Relaxed surfaces of Sc3Zn3O (Fd-3m)

Miller indices refer to the conventional cell with roughly a = 12.1 Å. A slab's termination, or an adsorbate's site, needn't be the most stable one. Unless it was free, the lattice is the bulk crystal's, which may come from another functional.

A (111) slab (8 O, 24 Sc and 24 Zn atoms), relaxed in r2SCAN with the first 21 atoms held:
56
Lattice="8.4535 0 0 -4.2268 7.321 0 0 0 27.1129" pbc="T T F"
Sc 4.749 0.301 11.887
Sc 7.932 0.301 11.887
Sc 6.34 3.058 11.887
O 0 2.44 12.324
O 4.227 2.44 12.324
Zn -2.113 6.101 12.324
O 2.113 6.101 12.324
Sc 2.113 1.823 12.761
Sc 0.522 4.579 12.761
Sc 3.705 4.579 12.761
Zn -2.113 4.517 14.352
Zn -3.485 6.893 14.352
Zn -0.742 6.893 14.352
Sc -0.522 2.139 14.486
Sc 4.749 2.139 14.486
Sc 2.113 6.703 14.486
Zn 2.113 3.66 14.958
Zn 2.113 1.22 15.775
O 6.34 1.22 15.775
Zn 0 4.881 15.775
Zn 4.227 4.881 15.775
Zn -0.781 1.989 7.541
Zn 5.008 1.989 7.541
Zn 2.113 7.003 7.541
Sc 2.113 1.707 7.646
Sc 0.422 4.637 7.646
Sc 3.805 4.637 7.646
Zn -2.113 6.101 8.067
O 2.113 3.66 8.74
Zn -2.113 3.697 8.88
Zn -4.195 7.303 8.88
Zn -0.032 7.303 8.88
Zn 6.34 1.22 9.756
Sc 0.524 2.743 10.137
Sc 3.703 2.743 10.137
Sc 2.113 5.496 10.137
Zn 2.113 0.383 10.321
Zn -0.725 5.299 10.321
Zn 4.952 5.299 10.321
Zn -2.113 6.101 16.62
Sc 4.741 0.297 17.032
Sc 7.94 0.297 17.032
Sc 6.34 3.067 17.032
Zn 0.762 2.88 17.259
Zn 3.465 2.88 17.259
Zn 2.113 5.221 17.259
Sc 2.113 0.598 18.8
Sc -0.539 5.192 18.8
Sc 4.766 5.192 18.8
O 4.229 0.001 19.2
O 8.451 0.001 19.2
O 6.34 3.658 19.2
Zn 2.113 3.66 19.495
Sc -0.594 2.097 19.611
Sc 4.821 2.097 19.611
Sc 2.113 6.787 19.611

A (110) slab (12 O, 36 Sc and 36 Zn atoms), relaxed in r2SCAN with the first 28 atoms held:
84
Lattice="8.4535 0 0 0 11.9551 0 0 0 26.2086" pbc="T T F"
Zn 2.113 5.453 11.677
Zn 6.34 6.502 11.677
Sc 4.749 1.494 11.897
Sc 7.932 1.494 11.897
Sc 0.522 10.461 11.897
Sc 3.705 10.461 11.897
Zn 2.113 2.989 12.418
O 6.34 2.989 12.418
O 2.113 8.966 12.418
Zn 6.34 8.966 12.418
Sc 4.749 4.483 12.94
Sc 7.932 4.483 12.94
Sc 0.522 7.472 12.94
Sc 3.705 7.472 12.94
Zn 2.113 0.524 13.16
Zn 6.34 11.431 13.16
Zn 0 0 14.532
Zn 4.227 0 14.532
Sc 6.34 2.232 14.532
Zn 0.742 2.464 14.532
Zn 3.485 2.464 14.532
Sc 2.113 5.221 14.532
O 0 5.978 14.532
O 4.227 5.978 14.532
Sc 6.34 6.734 14.532
Zn 4.968 9.491 14.532
Zn 7.712 9.491 14.532
Sc 2.113 9.723 14.532
Zn 2.113 0.662 7.561
Zn 6.34 11.293 7.561
Sc 4.641 4.374 7.855
Sc 8.039 4.374 7.855
Sc 0.414 7.581 7.855
Sc 3.812 7.581 7.855
Zn 2.113 2.992 8.147
Zn 6.34 8.963 8.147
O 6.34 3.059 8.162
O 2.113 8.896 8.162
Sc 4.796 1.469 8.709
Sc 7.884 1.469 8.709
Sc 0.569 10.486 8.709
Sc 3.657 10.486 8.709
Zn 2.113 5.488 8.792
Zn 6.34 6.467 8.792
O 0 0 10.328
O 4.227 0 10.328
Sc 2.113 0.759 10.279
Zn 0.74 3.508 10.308
Zn 3.487 3.508 10.308
Sc 6.34 3.762 10.337
Zn 0 5.978 10.273
Zn 4.227 5.978 10.273
Sc 2.113 8.193 10.337
Zn 4.967 8.447 10.308
Zn 7.714 8.447 10.308
Sc 6.34 11.196 10.279
Zn 2.113 0.501 15.889
Zn 6.34 11.454 15.889
Sc 4.767 4.481 16.121
Sc 7.913 4.481 16.121
Sc 0.54 7.474 16.121
Sc 3.687 7.474 16.121
Zn 2.113 2.947 16.645
O 6.34 2.995 16.64
O 2.113 8.96 16.64
Zn 6.34 9.009 16.645
Sc 4.749 1.508 17.231
Sc 7.931 1.508 17.231
Sc 0.522 10.447 17.231
Sc 3.705 10.447 17.231
Zn 2.113 5.463 17.363
Zn 6.34 6.492 17.363
O 0 0 18.541
O 4.227 0 18.541
Zn 0 5.978 18.619
Zn 4.227 5.978 18.619
Zn 0.803 3.576 18.727
Zn 3.424 3.576 18.727
Sc 6.34 3.76 18.725
Sc 2.113 8.195 18.725
Zn 5.03 8.38 18.727
Zn 7.651 8.38 18.727
Sc 2.113 0.598 18.816
Sc 6.34 11.357 18.816

A (100) slab (8 O, 24 Sc and 24 Zn atoms), relaxed in r2SCAN with the first 21 atoms held:
56
Lattice="8.4535 0 0 0 8.4535 0 0 0 26.117" pbc="T T F"
Sc 6.34 0 11.177
Zn 0.742 0 11.409
Zn 3.485 0 11.409
Zn 2.113 2.113 11.933
O 6.34 2.113 11.933
Zn 2.113 6.34 11.933
O 6.34 6.34 11.933
Zn 0.742 4.227 12.458
Zn 3.485 4.227 12.458
Sc 6.34 4.227 12.689
Sc 4.749 1.591 13.428
Sc 7.932 1.591 13.428
Sc 4.749 6.862 13.428
Sc 7.932 6.862 13.428
Sc 2.113 0 14.166
Zn 2.113 2.855 14.397
Zn 2.113 5.598 14.397
O 0 0 14.922
O 4.227 0 14.922
Zn 0 4.227 14.922
Zn 4.227 4.227 14.922
Sc 0.388 2.654 7.485
Sc 3.839 2.654 7.485
Sc 0.388 5.799 7.485
Sc 3.839 5.799 7.485
Sc 6.34 4.227 8.258
Zn 6.34 1.382 8.358
Zn 6.34 7.072 8.358
Zn 4.292 0 8.946
Zn 8.388 0 8.946
O 0.047 4.227 8.949
O 4.18 4.227 8.949
Zn 2.113 1.354 9.375
Zn 2.113 7.1 9.375
Sc 2.113 4.227 9.661
Sc 4.737 2.625 10.443
Sc 7.943 2.625 10.443
Sc 4.737 5.829 10.443
Sc 7.943 5.829 10.443
Zn 6.34 2.858 15.371
Zn 6.34 5.596 15.371
Sc 6.34 0 15.575
Sc 0.519 1.63 16.484
Sc 3.708 1.63 16.484
Sc 0.519 6.824 16.484
Sc 3.708 6.824 16.484
Zn 5.015 4.227 17.355
Zn 7.665 4.227 17.355
Sc 2.113 4.227 17.487
O 2.113 2.065 17.753
Zn 6.34 2.12 17.845
Zn 6.34 6.334 17.845
O 2.113 6.389 17.753
Zn 5.086 0 18.343
Zn 7.594 0 18.343
Sc 2.113 0 18.48

A (311) slab (12 O, 36 Sc and 36 Zn atoms), relaxed in r2SCAN with the first 31 atoms held:
84
Lattice="8.4535 0 0 -4.2268 14.0186 0 0 0 26.7731" pbc="T T F"
Sc 0.522 10.667 11.886
Sc 3.705 10.667 11.886
Zn 2.113 6.182 12.003
Zn 2.113 0.637 12.114
O 6.34 0.637 12.114
Zn 0 7.647 12.114
Zn 4.227 7.647 12.114
Zn -2.113 9.111 12.224
Sc -0.522 4.626 12.342
Sc 4.749 4.626 12.342
Zn 2.113 8.664 13.173
Sc -2.113 11.792 13.232
Sc 0.522 13.547 13.243
Sc 3.705 13.547 13.243
Zn 0.742 2.325 13.489
Zn 3.485 2.325 13.489
Sc 6.34 2.226 13.699
Zn 2.113 4.46 13.916
O 6.34 4.46 13.916
O 0 11.47 13.916
O 4.227 11.47 13.916
Sc 6.34 6.695 14.133
Zn 0.742 6.596 14.343
Zn 3.485 6.596 14.343
Sc -0.522 9.393 14.589
Sc 4.749 9.393 14.589
Sc 2.113 11.147 14.6
Zn 2.113 0.257 14.659
Sc -0.522 4.295 15.49
Sc 4.749 4.295 15.49
Zn 2.113 13.829 15.608
Zn 2.113 13.167 7.675
Sc 0.39 3.041 8.332
Sc 3.837 3.041 8.332
Zn -2.113 12.679 8.423
Zn 0.005 0.085 8.531
Zn 4.222 0.085 8.531
Zn 6.34 6.713 8.547
Zn 6.34 1.551 8.58
Sc 0.387 11.132 8.767
Sc 3.839 11.132 8.767
Zn 2.113 1.11 9.512
Sc 0.445 5.968 9.614
Sc 3.781 5.968 9.614
Sc 6.34 4.131 9.717
Zn -0.739 8.676 9.788
Zn 4.966 8.676 9.788
Sc 2.113 8.625 10.235
O 2.113 10.808 10.157
O 0.04 3.851 10.298
O 4.187 3.851 10.298
Zn -2.113 10.819 10.266
Sc 2.113 13.049 10.564
Zn -3.488 12.961 10.768
Zn -0.739 12.961 10.768
Sc -0.516 1.74 10.974
Sc 4.743 1.74 10.974
Sc 2.113 3.534 10.95
Zn 6.34 6.638 11.117
Zn 0.015 1.274 15.741
Zn 4.212 1.274 15.741
O -2.113 8.261 15.723
Zn 2.113 2.772 15.776
Zn 2.113 8.168 15.816
Sc -0.507 12.257 16.001
Sc 4.733 12.257 16.001
Sc 2.113 5.353 16.841
Sc -0.531 7.188 16.838
Sc 4.758 7.188 16.838
Zn 6.34 2.333 16.933
Zn 0.77 9.882 17.043
Zn 3.457 9.882 17.043
Sc -2.113 9.99 17.271
O -2.113 12.106 17.345
O 0.012 5.098 17.531
O 4.215 5.098 17.531
Zn 2.113 12.016 17.45
Sc 2.113 0.135 17.938
Zn 5.043 0.187 17.885
Zn 7.637 0.187 17.885
Sc 6.34 4.953 18.008
Sc 0.53 2.906 18.121
Sc 3.697 2.906 18.121
O 2.113 1.954 18.872

A (211) slab (20 O, 60 Sc and 60 Zn atoms), relaxed in r2SCAN with the first 52 atoms held:
140
Lattice="8.4535 0 0 0 20.7069 0 0 0 27.1016" pbc="T T F"
Sc 4.749 1.289 11.412
Sc 7.932 1.289 11.412
Sc 4.749 16.819 11.412
Sc 7.932 16.819 11.412
Zn 4.968 8.325 11.539
Zn 7.712 8.325 11.539
Zn 2.113 15.227 11.474
Sc 2.113 3.015 11.728
Sc 2.113 8.191 11.728
Zn 2.113 0 12.331
O 6.34 0 12.331
Zn 6.34 6.085 12.331
O 2.113 10.353 12.331
Zn 6.34 10.353 12.331
Zn 6.34 14.622 12.331
Sc 2.113 12.516 12.933
Sc 2.113 17.692 12.933
Zn 4.968 12.382 13.123
Zn 7.712 12.382 13.123
Sc 4.749 3.888 13.249
Sc 7.932 3.888 13.249
Zn 2.113 5.48 13.187
Sc 4.749 19.418 13.249
Sc 7.932 19.418 13.249
Zn 0 6.902 13.551
Zn 4.227 6.902 13.551
O 0 17.256 13.551
O 4.227 17.256 13.551
Zn 6.34 8.325 13.915
Sc 0.522 9.917 13.852
Sc 3.705 9.917 13.852
Sc 0.522 15.094 13.852
Sc 3.705 15.094 13.852
Zn 0.742 1.423 13.979
Zn 3.485 1.423 13.979
Sc 6.34 1.289 14.168
Sc 6.34 16.819 14.168
Zn 2.113 3.451 14.771
O 6.34 3.451 14.771
Zn 2.113 7.719 14.771
O 2.113 13.805 14.771
Zn 6.34 13.805 14.771
Zn 2.113 19.89 14.771
Sc 6.34 5.613 15.374
Sc 6.34 10.79 15.374
Zn 0.742 5.48 15.563
Zn 3.485 5.48 15.563
Zn 6.34 19.284 15.627
Sc 0.522 12.516 15.69
Sc 3.705 12.516 15.69
Sc 0.522 17.692 15.69
Sc 3.705 17.692 15.69
O 2.113 3.627 7.731
Zn 6.34 19.937 7.699
Zn 6.34 3.648 7.782
Sc 2.113 5.578 8.066
Sc 2.113 10.573 8.194
Zn 4.973 5.657 8.287
Zn 7.708 5.657 8.287
Zn 2.113 19.36 8.333
Sc 4.618 12.54 8.431
Sc 8.062 12.54 8.431
Sc 4.614 17.762 8.421
Sc 8.066 17.762 8.421
Zn 0.005 0.037 8.71
Zn 4.221 0.037 8.71
O 4.251 10.363 8.682
O 8.429 10.363 8.682
Sc 0.576 3.018 8.877
Sc 3.651 3.018 8.877
Zn 6.34 1.45 8.986
Sc 0.528 8.211 8.999
Sc 3.699 8.211 8.999
Zn 0.742 15.193 9.078
Zn 3.485 15.193 9.078
Sc 6.34 9.977 9.281
Sc 6.34 15.06 9.407
Zn 2.113 12.988 9.745
Zn 6.34 7.051 9.827
Zn 2.113 17.23 9.841
O 6.34 17.218 9.766
Zn 2.113 0.822 9.904
O 2.113 6.955 9.91
Sc 6.34 3.85 10.535
Sc 6.34 19.379 10.502
Zn 6.34 12.378 10.697
Zn 0.741 19.249 10.715
Zn 3.485 19.249 10.715
Sc 0.508 5.606 10.773
Sc 3.718 5.606 10.773
Sc 0.513 10.799 10.848
Sc 3.714 10.799 10.848
O 0.006 3.445 11.129
O 4.22 3.445 11.129
Zn 0.024 13.766 11.117
Zn 4.202 13.766 11.117
O 4.246 10.348 15.974
O 8.434 10.348 15.974
Zn 0.025 20.699 16.012
Zn 4.201 20.699 16.012
Zn 2.113 1.447 16.332
Sc 4.751 2.972 16.266
Sc 7.93 2.972 16.266
Sc 4.733 8.191 16.323
Sc 7.947 8.191 16.323
Zn 4.964 15.244 16.381
Zn 7.717 15.244 16.381
Sc 2.113 9.926 16.603
Sc 2.113 15.136 16.563
Zn 6.34 0.837 17.101
O 6.34 6.855 17.179
Zn 6.34 12.94 17.229
Zn 6.34 17.259 17.243
Zn 2.113 6.739 17.303
O 2.113 17.26 17.341
Sc 2.113 3.847 17.744
Sc 2.113 19.425 17.879
Sc 4.762 5.566 18.104
Sc 7.919 5.566 18.104
Sc 4.676 10.793 18.132
Sc 8.005 10.793 18.132
Zn 2.113 12.352 18.077
Zn 4.993 19.297 18.071
Zn 7.688 19.297 18.071
O 0.041 3.433 18.427
O 4.186 3.433 18.427
Zn 0.005 13.754 18.388
Zn 4.222 13.754 18.388
Sc 0.454 1.221 18.747
Sc 3.773 1.221 18.747
Zn 0.775 8.254 18.749
Zn 3.452 8.254 18.749
Zn 6.34 15.122 18.747
Sc 0.386 16.699 18.677
Sc 3.84 16.699 18.677
Sc 6.34 3.129 18.969
Sc 6.34 8.07 19.027
O 2.113 0.279 19.23
Zn 2.113 14.539 19.406
Zn 6.34 0.292 19.557

A (331) slab (16 O, 48 Sc and 48 Zn atoms), relaxed in r2SCAN with the first 43 atoms held:
112
Lattice="8.4535 0 0 4.2268 18.4241 0 0 0 25.5238" pbc="T T F"
Zn 3.485 4.389 10.923
Zn 9.195 4.389 10.923
Sc 6.34 4.615 10.87
Sc 3.705 11.517 10.878
Sc 8.975 11.517 10.878
Sc 2.113 1.706 11.556
Zn 6.34 7.613 11.573
Zn 10.567 13.771 11.645
O 4.227 0.97 11.729
O 8.454 0.97 11.729
Zn 6.34 10.182 11.729
O 10.567 10.182 11.729
Zn 2.113 6.592 11.813
Sc 6.34 0.234 11.903
Zn 6.34 12.75 11.886
Zn 9.195 15.974 12.535
Zn 11.939 15.974 12.535
Sc 3.705 8.847 12.58
Sc 8.975 8.847 12.58
Sc 6.34 15.749 12.588
Sc 4.749 2.789 12.935
Sc 7.932 2.789 12.935
Zn 2.113 4.364 13.101
O 6.34 4.364 13.101
Zn 4.227 13.576 13.101
Zn 8.454 13.576 13.101
Sc 4.749 5.938 13.266
Sc 7.932 5.938 13.266
Sc 10.567 11.403 13.613
Sc 4.749 18.304 13.621
Sc 7.932 18.304 13.621
Zn 4.968 11.177 13.666
Zn 7.712 11.177 13.666
Sc 6.34 8.494 14.298
Zn 10.567 14.401 14.315
Zn 2.113 2.135 14.388
O 4.227 7.758 14.472
O 8.454 7.758 14.472
O 6.34 16.97 14.472
Zn 10.567 16.97 14.472
Zn 6.34 1.114 14.628
Sc 2.113 7.021 14.645
Zn 6.34 13.38 14.556
Zn 6.34 9.496 7.547
Sc 3.825 7.835 7.596
Sc 8.855 7.835 7.596
O 2.113 9.187 7.597
Sc 3.6 10.831 7.852
Sc 9.081 10.831 7.852
Zn 4.312 18.263 7.869
Zn 8.368 18.263 7.869
Sc 6.34 16.096 8.126
Zn 9.276 15.977 8.17
Zn 11.858 15.977 8.17
Sc 4.647 4.705 8.314
Sc 8.034 4.705 8.314
Zn 6.34 6.997 8.732
Sc 10.567 13.337 8.716
Zn 2.113 0.897 8.818
O 6.34 3.514 8.942
Zn 2.113 3.347 8.953
Zn 2.113 5.971 8.959
O 4.2 12.505 9.044
O 8.481 12.505 9.044
Sc 6.34 12.008 9.062
Zn 10.567 18.202 9.109
Sc 4.79 2.041 9.824
Sc 7.89 2.041 9.824
Zn 4.977 9.201 9.789
Zn 7.704 9.201 9.789
Sc 2.113 8.932 9.896
Sc 4.751 14.394 10.125
Sc 7.929 14.394 10.125
Zn 4.233 6.776 10.314
Zn 8.448 6.776 10.314
O 6.34 15.98 10.341
Zn 10.567 15.984 10.383
Sc 4.77 17.563 10.514
Sc 7.91 17.563 10.514
Sc 6.34 4.089 15.296
Zn 3.494 4.364 15.268
Zn 9.186 4.364 15.268
Sc 4.74 15.685 15.382
Sc 7.941 15.685 15.382
Sc 3.684 9.558 15.688
Sc 8.996 9.558 15.688
Zn 4.191 1.924 15.839
Zn 8.489 1.924 15.839
O 10.567 11.14 15.82
Zn 6.34 11.213 15.774
Sc 3.727 12.692 16.075
Sc 8.953 12.692 16.075
Sc 4.795 6.668 16.378
Sc 7.885 6.668 16.378
Zn 9.262 17.994 16.435
Zn 11.872 17.994 16.435
Sc 6.34 18.261 16.384
O 4.234 14.482 16.997
O 8.447 14.482 16.997
Zn 2.113 2.819 17.065
Zn 6.34 8.956 17.059
Sc 10.567 15.077 17.137
Zn 6.34 1.716 17.235
O 6.34 5.179 17.257
Zn 2.113 5.394 17.304
Zn 2.113 7.881 17.319
Sc 6.34 14.072 17.404
Sc 4.669 3.901 17.853
Sc 8.012 3.901 17.853
Zn 5.04 10.969 17.939
Zn 7.64 10.969 17.939
Sc 10.567 10.901 17.982
